Relaxed structures from a DFT study of benzaldehyde adsorbed on TiN(111), with a full layer of O in the places of the next N, and H on one O in three

They can include metastable forms and reference structures, such as a clean host or a free molecule. Learned potentials proposed many of the starting structures, and made any amorphous part.

A slab (C7H10N36O25Ti48), relaxed in r2SCAN+rVV10 with the first 48 atoms held:
126
Lattice="10.3475 0 0 -5.1737 8.9612 0 0 0 31" pbc="T T F"
O 1.725 0 5
O 6.898 0 5
O -0.862 1.494 5
O 4.311 1.494 5
O 1.725 2.987 5
O 6.898 2.987 5
O -0.862 4.481 5
O 4.311 4.481 5
O -3.449 5.974 5
O 1.725 5.974 5
O -0.862 7.468 5
O 4.311 7.468 5
Ti 3.449 0 5.95
Ti 8.623 0 5.95
Ti 0.862 1.494 5.95
Ti 6.036 1.494 5.95
Ti -1.725 2.987 5.95
Ti 3.449 2.987 5.95
Ti 0.862 4.481 5.95
Ti 6.036 4.481 5.95
Ti -1.725 5.974 5.95
Ti 3.449 5.974 5.95
Ti -4.311 7.468 5.95
Ti 0.862 7.468 5.95
N 0 0 7.17
N 5.174 0 7.17
N 2.587 1.494 7.17
N 7.761 1.494 7.17
N 0 2.987 7.17
N 5.174 2.987 7.17
N -2.587 4.481 7.17
N 2.587 4.481 7.17
N 0 5.974 7.17
N 5.174 5.974 7.17
N -2.587 7.468 7.17
N 2.587 7.468 7.17
Ti 1.725 0 8.389
Ti 6.898 0 8.389
Ti -0.862 1.494 8.389
Ti 4.311 1.494 8.389
Ti 1.725 2.987 8.389
Ti 6.898 2.987 8.389
Ti -0.862 4.481 8.389
Ti 4.311 4.481 8.389
Ti -3.449 5.974 8.389
Ti 1.725 5.974 8.389
Ti -0.862 7.468 8.389
Ti 4.311 7.468 8.389
N 8.629 0.012 9.594
N 0.863 1.503 9.613
N 6.031 1.498 9.617
N -1.719 2.993 9.615
N 3.446 2.991 9.618
N 0.858 4.477 9.612
N 6.016 4.476 9.602
N -1.719 5.973 9.62
N 3.441 5.976 9.619
N -4.303 7.466 9.617
N 0.869 7.46 9.619
N -1.717 8.94 9.601
Ti 0.002 0.008 10.82
Ti 2.606 1.449 10.79
Ti 7.766 1.501 10.825
Ti 7.714 4.477 10.798
Ti 5.158 5.968 10.836
Ti 2.614 7.516 10.818
Ti 0.003 8.94 10.837
Ti 0.019 3.026 10.901
Ti 5.154 2.997 10.863
Ti 2.537 4.49 10.876
Ti 0.033 5.938 10.887
Ti -2.565 7.454 10.865
N -0.859 1.501 12.049
N 1.734 2.945 12.029
N -0.893 4.471 12.046
N 1.75 6.025 12.03
N 4.312 1.502 12.067
N 6.886 2.995 12.067
N 4.314 4.471 12.067
N -3.44 5.978 12.072
N -0.871 7.466 12.072
N 4.295 7.473 12.062
N -3.438 8.952 12.062
N 1.734 8.953 12.066
Ti 0.911 1.465 13.199
Ti 3.335 3.008 13.216
Ti 8.575 3.016 13.209
Ti -1.655 5.887 13.215
Ti 3.433 5.9 13.206
Ti 0.809 7.43 13.212
Ti 5.947 7.479 13.249
Ti 3.504 0.092 13.279
Ti 8.669 0.077 13.258
Ti 6.088 1.433 13.261
Ti 6.087 4.567 13.292
O 5.177 0.005 14.249
O 5.166 5.981 14.24
O -0.001 0.006 14.253
O 2.573 1.489 14.253
O 7.768 1.494 14.256
O 5.17 2.99 14.345
O 2.628 4.469 14.33
O 7.765 4.471 14.264
O -0.047 6.061 14.422
O -2.595 7.47 14.359
O 2.591 7.465 14.383
O -0.053 2.879 14.513
Ti 0.915 4.626 15.083
H -0.302 2.436 15.339
H 5.121 2.99 15.322
H -2.593 7.433 15.322
H 2.61 7.463 15.347
O 0.461 4.033 16.794
H 2.196 2.288 17.032
C 1.507 4.901 17.035
H 4.467 1.341 17.223
C 3.041 2.942 17.206
C 4.322 2.413 17.31
C 2.826 4.324 17.303
C 5.421 3.25 17.505
C 3.935 5.152 17.535
H 1.249 5.831 17.549
H 6.421 2.84 17.577
C 5.212 4.626 17.625
H 3.79 6.225 17.621
H 6.058 5.284 17.785

A slab (C7H10N36O25Ti48), relaxed in r2SCAN+rVV10 with the first 48 atoms held:
126
Lattice="10.3475 0 0 -5.1737 8.9612 0 0 0 31" pbc="T T F"
O 1.725 0 5
O 6.898 0 5
O -0.862 1.494 5
O 4.311 1.494 5
O 1.725 2.987 5
O 6.898 2.987 5
O -0.862 4.481 5
O 4.311 4.481 5
O -3.449 5.974 5
O 1.725 5.974 5
O -0.862 7.468 5
O 4.311 7.468 5
Ti 3.449 0 5.95
Ti 8.623 0 5.95
Ti 0.862 1.494 5.95
Ti 6.036 1.494 5.95
Ti -1.725 2.987 5.95
Ti 3.449 2.987 5.95
Ti 0.862 4.481 5.95
Ti 6.036 4.481 5.95
Ti -1.725 5.974 5.95
Ti 3.449 5.974 5.95
Ti -4.311 7.468 5.95
Ti 0.862 7.468 5.95
N 0 0 7.17
N 5.174 0 7.17
N 2.587 1.494 7.17
N 7.761 1.494 7.17
N 0 2.987 7.17
N 5.174 2.987 7.17
N -2.587 4.481 7.17
N 2.587 4.481 7.17
N 0 5.974 7.17
N 5.174 5.974 7.17
N -2.587 7.468 7.17
N 2.587 7.468 7.17
Ti 1.725 0 8.389
Ti 6.898 0 8.389
Ti -0.862 1.494 8.389
Ti 4.311 1.494 8.389
Ti 1.725 2.987 8.389
Ti 6.898 2.987 8.389
Ti -0.862 4.481 8.389
Ti 4.311 4.481 8.389
Ti -3.449 5.974 8.389
Ti 1.725 5.974 8.389
Ti -0.862 7.468 8.389
Ti 4.311 7.468 8.389
N 3.442 -0.001 9.617
N 8.629 0.003 9.619
N 0.858 1.499 9.614
N 6.016 1.499 9.602
N -1.718 2.985 9.614
N 3.444 2.985 9.619
N 0.863 4.47 9.611
N 6.031 4.479 9.617
N -1.718 5.962 9.597
N 3.457 5.996 9.602
N -4.306 7.475 9.62
N 0.872 7.471 9.617
Ti 5.159 0.005 10.837
Ti 7.714 1.499 10.797
Ti -2.582 4.471 10.831
Ti 2.605 4.524 10.789
Ti 0.003 5.965 10.823
Ti 5.175 5.996 10.842
Ti -2.556 7.423 10.816
Ti 0.033 0.037 10.89
Ti 2.537 1.486 10.874
Ti 0.021 2.953 10.896
Ti 5.155 2.984 10.859
Ti 2.611 7.487 10.863
N 9.453 1.504 12.044
N 1.732 3.027 12.032
N -3.421 8.909 12.031
N 4.314 1.502 12.061
N 6.888 2.983 12.069
N -0.858 4.473 12.052
N 4.315 4.473 12.067
N -3.44 5.981 12.067
N 1.735 5.982 12.062
N -0.877 7.463 12.061
N 4.304 7.473 12.072
N 1.734 8.956 12.071
Ti 3.44 0.076 13.204
Ti 8.693 0.09 13.221
Ti 3.341 2.978 13.208
Ti 8.579 2.962 13.211
Ti 0.913 4.508 13.207
Ti 5.981 7.508 13.214
Ti 6.092 1.42 13.28
Ti 6.092 4.547 13.274
Ti -1.676 5.907 13.253
Ti 3.499 5.89 13.271
Ti 0.771 7.464 13.254
O 5.177 5.966 14.249
O -0.006 8.952 14.235
O 2.645 1.505 14.334
O 7.767 1.498 14.262
O 5.17 2.977 14.348
O -2.578 4.475 14.257
O 2.578 4.48 14.256
O 0.002 5.963 14.252
O -2.582 7.474 14.383
O 2.579 7.463 14.361
O 5.124 8.88 14.417
O -0.053 3.088 14.519
Ti 0.943 1.344 15.072
H 5.091 2.919 15.32
H -0.292 3.533 15.347
H -2.549 7.487 15.347
H 2.579 7.49 15.323
O 0.6 1.997 16.787
C 1.505 0.98 17.018
H 2.617 3.454 17.053
C 3.338 2.667 17.242
C 2.895 1.339 17.313
C 4.687 2.973 17.398
H 5.007 4.01 17.363
H 1.106 0.095 17.521
C 3.844 0.339 17.57
C 5.626 1.964 17.61
C 5.189 0.644 17.704
H 6.678 2.202 17.714
H -1.656 8.267 17.657
H 0.729 8.811 17.888

A slab (C7H10N36O25Ti48), relaxed in r2SCAN+rVV10 with the first 48 atoms held:
126
Lattice="10.3475 0 0 -5.1737 8.9612 0 0 0 31" pbc="T T F"
O 1.725 0 5
O 6.898 0 5
O -0.862 1.494 5
O 4.311 1.494 5
O 1.725 2.987 5
O 6.898 2.987 5
O -0.862 4.481 5
O 4.311 4.481 5
O -3.449 5.974 5
O 1.725 5.974 5
O -0.862 7.468 5
O 4.311 7.468 5
Ti 3.449 0 5.95
Ti 8.623 0 5.95
Ti 0.862 1.494 5.95
Ti 6.036 1.494 5.95
Ti -1.725 2.987 5.95
Ti 3.449 2.987 5.95
Ti 0.862 4.481 5.95
Ti 6.036 4.481 5.95
Ti -1.725 5.974 5.95
Ti 3.449 5.974 5.95
Ti -4.311 7.468 5.95
Ti 0.862 7.468 5.95
N 0 0 7.17
N 5.174 0 7.17
N 2.587 1.494 7.17
N 7.761 1.494 7.17
N 0 2.987 7.17
N 5.174 2.987 7.17
N -2.587 4.481 7.17
N 2.587 4.481 7.17
N 0 5.974 7.17
N 5.174 5.974 7.17
N -2.587 7.468 7.17
N 2.587 7.468 7.17
Ti 1.725 0 8.389
Ti 6.898 0 8.389
Ti -0.862 1.494 8.389
Ti 4.311 1.494 8.389
Ti 1.725 2.987 8.389
Ti 6.898 2.987 8.389
Ti -0.862 4.481 8.389
Ti 4.311 4.481 8.389
Ti -3.449 5.974 8.389
Ti 1.725 5.974 8.389
Ti -0.862 7.468 8.389
Ti 4.311 7.468 8.389
N 0.861 1.497 9.616
N 6.035 1.497 9.616
N -1.72 2.988 9.616
N 3.454 2.987 9.616
N 0.86 4.477 9.614
N 6.034 4.477 9.614
N -1.727 5.978 9.615
N 3.447 5.978 9.615
N -4.308 7.468 9.616
N 0.865 7.468 9.616
N -1.727 8.958 9.613
N 3.447 8.957 9.613
Ti 5.17 0 10.838
Ti 10.345 0 10.837
Ti 2.587 1.493 10.839
Ti 7.761 1.494 10.838
Ti 2.587 4.478 10.837
Ti 7.76 4.479 10.839
Ti -0.003 5.973 10.837
Ti 5.171 5.973 10.837
Ti 0.003 2.986 10.858
Ti 5.177 2.99 10.857
Ti -2.585 7.469 10.858
Ti 2.588 7.469 10.857
N -0.857 1.502 12.069
N 4.315 1.499 12.071
N 1.712 2.987 12.069
N 6.885 2.986 12.07
N -0.857 4.472 12.072
N 4.318 4.468 12.07
N -3.442 5.979 12.066
N 1.73 5.981 12.065
N -0.877 7.467 12.07
N 4.299 7.466 12.067
N -3.441 8.952 12.067
N 1.731 8.951 12.066
Ti 0.904 1.423 13.247
Ti 6.08 1.421 13.249
Ti 3.368 2.984 13.249
Ti 8.542 2.986 13.248
Ti 0.782 7.467 13.243
Ti 5.967 7.464 13.241
Ti 3.489 0.062 13.271
Ti 8.666 0.067 13.255
Ti 0.905 4.553 13.253
Ti 6.08 4.552 13.258
Ti -1.686 5.913 13.266
Ti 3.492 5.904 13.251
O 2.583 1.489 14.28
O 7.761 1.488 14.278
O 2.585 4.476 14.275
O 7.759 4.475 14.274
O 0.004 5.969 14.274
O 5.172 5.971 14.269
O 0.004 8.958 14.274
O 5.175 8.956 14.279
O -0.001 2.986 14.385
O 5.173 2.983 14.385
O -2.586 7.466 14.368
O 2.58 7.461 14.35
H -0.005 3.014 15.346
H 5.173 2.974 15.346
H -2.712 7.483 15.344
H 2.515 7.468 15.315
H 0.75 0.381 16.786
O -3.586 7.501 16.829
C -4.548 8.249 16.908
H 8.793 0.822 17.111
H 4.968 5.724 17.153
C 4.149 6.425 17.246
C 4.431 7.793 17.159
C 3.396 8.728 17.227
H 6.446 0.058 17.394
H 2.61 4.943 17.422
C 2.839 6.001 17.395
C 2.083 8.301 17.381
H 0.777 6.604 17.539
C 1.805 6.937 17.461

A slab (C7H10N36O25Ti48), relaxed in r2SCAN+rVV10 with the first 48 atoms held:
126
Lattice="10.3475 0 0 -5.1737 8.9612 0 0 0 31" pbc="T T F"
O 1.725 0 5
O 6.898 0 5
O -0.862 1.494 5
O 4.311 1.494 5
O 1.725 2.987 5
O 6.898 2.987 5
O -0.862 4.481 5
O 4.311 4.481 5
O -3.449 5.974 5
O 1.725 5.974 5
O -0.862 7.468 5
O 4.311 7.468 5
Ti 3.449 0 5.95
Ti 8.623 0 5.95
Ti 0.862 1.494 5.95
Ti 6.036 1.494 5.95
Ti -1.725 2.987 5.95
Ti 3.449 2.987 5.95
Ti 0.862 4.481 5.95
Ti 6.036 4.481 5.95
Ti -1.725 5.974 5.95
Ti 3.449 5.974 5.95
Ti -4.311 7.468 5.95
Ti 0.862 7.468 5.95
N 0 0 7.17
N 5.174 0 7.17
N 2.587 1.494 7.17
N 7.761 1.494 7.17
N 0 2.987 7.17
N 5.174 2.987 7.17
N -2.587 4.481 7.17
N 2.587 4.481 7.17
N 0 5.974 7.17
N 5.174 5.974 7.17
N -2.587 7.468 7.17
N 2.587 7.468 7.17
Ti 1.725 0 8.389
Ti 6.898 0 8.389
Ti -0.862 1.494 8.389
Ti 4.311 1.494 8.389
Ti 1.725 2.987 8.389
Ti 6.898 2.987 8.389
Ti -0.862 4.481 8.389
Ti 4.311 4.481 8.389
Ti -3.449 5.974 8.389
Ti 1.725 5.974 8.389
Ti -0.862 7.468 8.389
Ti 4.311 7.468 8.389
N 0.861 1.497 9.615
N 6.034 1.497 9.616
N -1.721 2.988 9.617
N 3.454 2.987 9.616
N 0.86 4.477 9.614
N 6.034 4.477 9.614
N -1.727 5.977 9.616
N 3.447 5.979 9.615
N -4.307 7.468 9.615
N 0.865 7.468 9.616
N -1.727 8.957 9.613
N 3.447 8.958 9.613
Ti 5.172 -0.001 10.839
Ti 2.587 1.493 10.837
Ti 7.759 1.492 10.839
Ti 2.587 4.481 10.836
Ti 7.759 4.479 10.841
Ti -0.002 5.973 10.838
Ti 5.171 5.973 10.838
Ti 5.171 8.96 10.836
Ti 0.002 2.987 10.857
Ti 5.176 2.99 10.857
Ti -2.585 7.469 10.859
Ti 2.587 7.469 10.856
N -0.859 1.502 12.068
N 4.315 1.499 12.07
N 1.713 2.987 12.066
N 6.885 2.986 12.072
N -0.859 4.473 12.071
N 4.318 4.468 12.07
N -3.442 5.978 12.068
N 1.73 5.983 12.067
N -0.877 7.466 12.071
N 4.297 7.467 12.068
N 1.731 8.949 12.069
N -3.442 8.952 12.065
Ti 0.903 1.425 13.248
Ti 6.076 1.422 13.248
Ti 3.365 2.985 13.248
Ti 3.492 5.903 13.249
Ti 0.78 7.467 13.246
Ti 5.969 7.462 13.239
Ti 3.486 0.061 13.267
Ti 8.665 0.07 13.254
Ti 8.543 2.987 13.253
Ti 0.903 4.549 13.251
Ti 6.077 4.553 13.26
Ti -1.686 5.91 13.27
O 2.583 1.49 14.273
O 7.758 1.487 14.274
O 2.584 4.477 14.275
O 7.758 4.474 14.278
O 0.004 5.967 14.275
O 5.171 5.975 14.277
O 0 8.958 14.271
O 5.176 8.955 14.273
O 0 2.987 14.358
O 5.17 2.983 14.384
O -2.591 7.464 14.369
O 2.583 7.461 14.386
H 0.024 3.026 15.325
H 5.155 2.975 15.346
H 2.538 7.422 15.345
H -2.7 7.55 15.343
H 5.099 7.802 16.675
O -3.284 8.262 16.813
C -4.466 8.564 16.855
H 8.502 0.373 16.998
C 0.218 0.955 17.139
C 9.191 1.195 17.161
H 2.177 1.811 17.238
C 1.116 2.016 17.299
C 8.708 2.483 17.338
H 7.643 2.673 17.317
C 0.632 3.304 17.477
C -0.746 3.539 17.493
H 1.321 4.135 17.569
H -1.121 4.55 17.595

A slab (C7H10N36O25Ti48), relaxed in r2SCAN+rVV10 with the first 48 atoms held:
126
Lattice="10.3475 0 0 -5.1737 8.9612 0 0 0 31" pbc="T T F"
O 1.725 0 5
O 6.898 0 5
O -0.862 1.494 5
O 4.311 1.494 5
O 1.725 2.987 5
O 6.898 2.987 5
O -0.862 4.481 5
O 4.311 4.481 5
O -3.449 5.974 5
O 1.725 5.974 5
O -0.862 7.468 5
O 4.311 7.468 5
Ti 3.449 0 5.95
Ti 8.623 0 5.95
Ti 0.862 1.494 5.95
Ti 6.036 1.494 5.95
Ti -1.725 2.987 5.95
Ti 3.449 2.987 5.95
Ti 0.862 4.481 5.95
Ti 6.036 4.481 5.95
Ti -1.725 5.974 5.95
Ti 3.449 5.974 5.95
Ti -4.311 7.468 5.95
Ti 0.862 7.468 5.95
N 0 0 7.17
N 5.174 0 7.17
N 2.587 1.494 7.17
N 7.761 1.494 7.17
N 0 2.987 7.17
N 5.174 2.987 7.17
N -2.587 4.481 7.17
N 2.587 4.481 7.17
N 0 5.974 7.17
N 5.174 5.974 7.17
N -2.587 7.468 7.17
N 2.587 7.468 7.17
Ti 1.725 0 8.389
Ti 6.898 0 8.389
Ti -0.862 1.494 8.389
Ti 4.311 1.494 8.389
Ti 1.725 2.987 8.389
Ti 6.898 2.987 8.389
Ti -0.862 4.481 8.389
Ti 4.311 4.481 8.389
Ti -3.449 5.974 8.389
Ti 1.725 5.974 8.389
Ti -0.862 7.468 8.389
Ti 4.311 7.468 8.389
N 0.862 1.498 9.615
N 6.034 1.496 9.617
N -1.722 2.988 9.618
N 3.454 2.988 9.615
N 0.858 4.479 9.614
N 6.035 4.477 9.614
N -1.727 5.978 9.616
N 3.447 5.98 9.616
N -4.306 7.469 9.615
N 0.865 7.469 9.616
N -1.725 8.958 9.613
N 3.448 8.958 9.614
Ti -0.001 0.002 10.839
Ti 5.172 0.001 10.845
Ti 2.59 1.494 10.838
Ti 7.758 1.492 10.842
Ti 0.003 2.984 10.849
Ti -2.586 4.485 10.842
Ti 2.585 4.48 10.834
Ti -0.003 5.977 10.844
Ti 5.176 5.977 10.837
Ti 5.178 2.989 10.853
Ti -2.585 7.469 10.855
Ti 2.582 7.47 10.853
N -0.858 1.503 12.068
N 4.318 1.503 12.07
N 1.712 2.989 12.067
N 6.883 2.984 12.07
N -0.861 4.477 12.073
N 4.317 4.466 12.064
N -3.44 5.984 12.07
N 1.731 5.982 12.064
N -0.875 7.463 12.07
N 4.302 7.469 12.068
N -3.448 8.951 12.062
N 1.731 8.951 12.074
Ti 3.472 0.048 13.234
Ti 0.903 1.428 13.245
Ti 8.543 2.985 13.246
Ti 3.489 5.904 13.243
Ti 0.791 7.466 13.243
Ti 8.667 0.068 13.259
Ti 6.07 1.422 13.263
Ti 3.37 2.981 13.255
Ti 6.075 4.548 13.251
Ti 0.901 4.555 13.254
Ti -1.696 5.928 13.285
Ti 5.98 7.464 13.259
O 5.165 5.963 14.246
O 0.003 0.004 14.269
O 2.584 1.489 14.269
O 7.761 1.488 14.273
O 2.585 4.478 14.264
O 7.758 4.469 14.258
O 0.006 5.968 14.265
O -0.011 8.949 14.3
O -0.001 2.986 14.384
O 5.172 2.995 14.39
O -2.609 7.492 14.448
O 2.593 7.457 14.386
H 0.004 2.988 15.346
H 2.617 7.407 15.347
H 5.184 3.078 15.351
C -2.595 7.776 15.925
H -0.727 8.174 15.867
H -2.931 8.817 15.973
O -1.317 7.604 16.395
C -3.549 6.866 16.638
H -2.19 5.218 16.705
H 5.254 8.349 16.726
C -3.189 5.558 16.941
C 5.525 7.327 16.965
C 6.234 4.702 17.528
C 4.605 6.475 17.563
H 6.519 3.683 17.768
C 4.954 5.156 17.832
H 3.62 6.84 17.832
H 4.237 4.489 18.297

A slab (C7H10N36O25Ti48), relaxed in rev-vdW-DF2 with the first 48 atoms held:
126
Lattice="10.362 0 0 -5.181 8.9737 0 0 0 31.0434" pbc="T T F"
O 1.727 0 5.007
O 6.908 0 5.007
O -0.863 1.496 5.007
O 4.317 1.496 5.007
O 1.727 2.991 5.007
O 6.908 2.991 5.007
O -0.863 4.487 5.007
O 4.317 4.487 5.007
O -3.454 5.982 5.007
O 1.727 5.982 5.007
O -0.863 7.479 5.007
O 4.317 7.479 5.007
Ti 3.454 0 5.958
Ti 8.635 0 5.958
Ti 0.863 1.496 5.958
Ti 6.045 1.496 5.958
Ti -1.727 2.991 5.958
Ti 3.454 2.991 5.958
Ti 0.863 4.487 5.958
Ti 6.045 4.487 5.958
Ti -1.727 5.982 5.958
Ti 3.454 5.982 5.958
Ti -4.317 7.479 5.958
Ti 0.863 7.479 5.958
N 0 0 7.18
N 5.181 0 7.18
N 2.591 1.496 7.18
N 7.772 1.496 7.18
N 0 2.991 7.18
N 5.181 2.991 7.18
N -2.591 4.487 7.18
N 2.591 4.487 7.18
N 0 5.982 7.18
N 5.181 5.982 7.18
N -2.591 7.479 7.18
N 2.591 7.479 7.18
Ti 1.727 0 8.401
Ti 6.908 0 8.401
Ti -0.863 1.496 8.401
Ti 4.317 1.496 8.401
Ti 1.727 2.991 8.401
Ti 6.908 2.991 8.401
Ti -0.863 4.487 8.401
Ti 4.317 4.487 8.401
Ti -3.454 5.982 8.401
Ti 1.727 5.982 8.401
Ti -0.863 7.479 8.401
Ti 4.317 7.479 8.401
N 8.641 0.013 9.608
N 0.864 1.505 9.627
N 6.04 1.5 9.63
N -1.721 2.997 9.628
N 3.451 2.996 9.631
N 0.859 4.484 9.625
N 6.025 4.483 9.615
N -1.721 5.982 9.633
N 3.446 5.985 9.632
N -4.309 7.477 9.629
N 0.869 7.471 9.633
N -1.719 8.953 9.615
Ti 0.003 0.008 10.837
Ti 2.609 1.455 10.807
Ti 7.776 1.503 10.841
Ti 7.728 4.484 10.814
Ti 5.168 5.978 10.849
Ti 2.616 7.524 10.833
Ti 0.018 3.027 10.912
Ti 5.164 3.001 10.876
Ti 2.544 4.497 10.887
Ti 0.031 5.95 10.897
Ti -2.571 7.467 10.879
Ti 0.003 8.956 10.853
N 1.733 2.955 12.047
N 1.749 6.028 12.049
N -0.86 1.505 12.065
N 4.319 1.506 12.081
N 6.896 2.999 12.081
N -0.89 4.478 12.063
N 4.32 4.479 12.078
N -3.443 5.989 12.085
N -0.872 7.476 12.087
N 4.302 7.484 12.075
N -3.443 8.966 12.077
N 1.736 8.965 12.081
Ti 0.914 1.468 13.218
Ti 3.345 3.007 13.229
Ti 8.587 3.021 13.227
Ti -1.659 5.895 13.235
Ti 3.442 5.914 13.219
Ti 0.812 7.442 13.231
Ti 3.507 0.09 13.294
Ti 8.68 0.078 13.274
Ti 6.095 1.436 13.281
Ti 6.094 4.572 13.303
Ti 5.956 7.489 13.268
O -0.001 0.007 14.28
O 5.183 0.006 14.277
O 2.579 1.496 14.281
O 7.779 1.497 14.283
O -2.586 4.479 14.288
O 5.175 5.988 14.264
O 5.178 2.998 14.371
O 2.643 4.477 14.358
O -0.051 6.068 14.444
O -2.599 7.481 14.386
O 2.596 7.474 14.407
O -0.055 2.885 14.544
Ti 0.932 4.633 15.1
H -0.3 2.429 15.377
H 5.111 3.026 15.358
H -2.597 7.448 15.359
H 2.624 7.464 15.381
O 0.553 3.994 16.824
H 2.495 2.425 17.078
C 1.514 4.964 17.065
H 4.866 1.738 17.35
C 3.262 3.178 17.268
C 4.6 2.797 17.403
C 2.888 4.531 17.353
C 5.597 3.758 17.616
C 3.896 5.481 17.61
H 1.158 5.875 17.573
H 6.643 3.46 17.704
C 5.229 5.104 17.727
H 3.625 6.538 17.703
H 5.993 5.862 17.91

A slab (C7H10N36O25Ti48), relaxed in vdW-DF2 with the first 48 atoms held:
126
Lattice="10.6041 0 0 -5.3021 9.1834 0 0 0 31.7688" pbc="T T F"
O 1.768 0 5.124
O 7.069 0 5.124
O -0.883 1.531 5.124
O 4.418 1.531 5.124
O 1.768 3.061 5.124
O 7.069 3.061 5.124
O -0.883 4.592 5.124
O 4.418 4.592 5.124
O -3.535 6.122 5.124
O 1.768 6.122 5.124
O -0.883 7.653 5.124
O 4.418 7.653 5.124
Ti 3.534 0 6.098
Ti 8.837 0 6.098
Ti 0.883 1.531 6.098
Ti 6.186 1.531 6.098
Ti -1.768 3.061 6.098
Ti 3.534 3.061 6.098
Ti 0.883 4.592 6.098
Ti 6.186 4.592 6.098
Ti -1.768 6.122 6.098
Ti 3.534 6.122 6.098
Ti -4.418 7.653 6.098
Ti 0.883 7.653 6.098
N 0 0 7.348
N 5.302 0 7.348
N 2.651 1.531 7.348
N 7.953 1.531 7.348
N 0 3.061 7.348
N 5.302 3.061 7.348
N -2.651 4.592 7.348
N 2.651 4.592 7.348
N 0 6.122 7.348
N 5.302 6.122 7.348
N -2.651 7.653 7.348
N 2.651 7.653 7.348
Ti 1.768 0 8.597
Ti 7.069 0 8.597
Ti -0.883 1.531 8.597
Ti 4.418 1.531 8.597
Ti 1.768 3.061 8.597
Ti 7.069 3.061 8.597
Ti -0.883 4.592 8.597
Ti 4.418 4.592 8.597
Ti -3.535 6.122 8.597
Ti 1.768 6.122 8.597
Ti -0.883 7.653 8.597
Ti 4.418 7.653 8.597
N 8.843 0.014 9.829
N 0.886 1.54 9.848
N 0.878 4.586 9.848
N 6.164 4.586 9.839
N -1.759 9.16 9.839
N 6.18 1.535 9.856
N -1.762 3.068 9.85
N 3.531 3.064 9.854
N -1.762 6.121 9.857
N 3.526 6.125 9.854
N 0.89 7.646 9.856
N -4.41 7.65 9.855
Ti 2.671 1.479 11.048
Ti 0.006 0.012 11.08
Ti 7.96 1.543 11.084
Ti 5.274 3.072 11.139
Ti 2.59 4.604 11.147
Ti 7.899 4.585 11.056
Ti 5.279 6.114 11.094
Ti -2.625 7.633 11.142
Ti 2.684 7.713 11.087
Ti 0.005 9.156 11.099
Ti 0.024 3.109 11.185
Ti 0.041 6.079 11.159
N -0.88 1.538 12.345
N 1.783 3.01 12.315
N -0.927 4.584 12.332
N 1.801 6.187 12.314
N 4.418 1.536 12.365
N 7.059 3.069 12.364
N 4.419 4.584 12.362
N -3.526 6.124 12.37
N -0.891 7.649 12.371
N 4.405 7.66 12.357
N -3.523 9.176 12.359
N 1.777 9.178 12.363
Ti 0.936 1.505 13.526
Ti 3.404 3.091 13.535
Ti 8.79 3.094 13.536
Ti -1.676 6.025 13.544
Ti 3.511 6.035 13.527
Ti 0.821 7.599 13.542
Ti 3.596 0.113 13.623
Ti 8.889 0.09 13.59
Ti 6.248 1.46 13.591
Ti 6.254 4.696 13.634
Ti 6.083 7.667 13.58
O -0.002 0.006 14.587
O 5.305 0.004 14.583
O 2.638 1.53 14.593
O 7.962 1.531 14.591
O 7.958 4.581 14.602
O 5.293 6.126 14.572
O 5.299 3.069 14.687
O 2.674 4.581 14.677
O -2.656 7.658 14.699
O 2.659 7.654 14.721
O -0.034 6.184 14.768
O -0.05 2.961 14.877
Ti 0.96 4.747 15.493
H -0.295 2.506 15.706
H 5.244 3.079 15.665
H -2.66 7.623 15.669
H 2.69 7.661 15.692
O 0.575 4.083 17.236
H 2.549 2.497 17.515
C 1.558 5.053 17.489
C 3.307 3.245 17.713
H 4.907 1.809 17.82
C 2.933 4.604 17.793
C 4.645 2.86 17.87
H 1.204 5.948 18.005
C 5.641 3.821 18.104
C 3.943 5.555 18.064
H 3.677 6.605 18.145
H 6.676 3.524 18.216
C 5.276 5.172 18.207
H 6.034 5.922 18.4
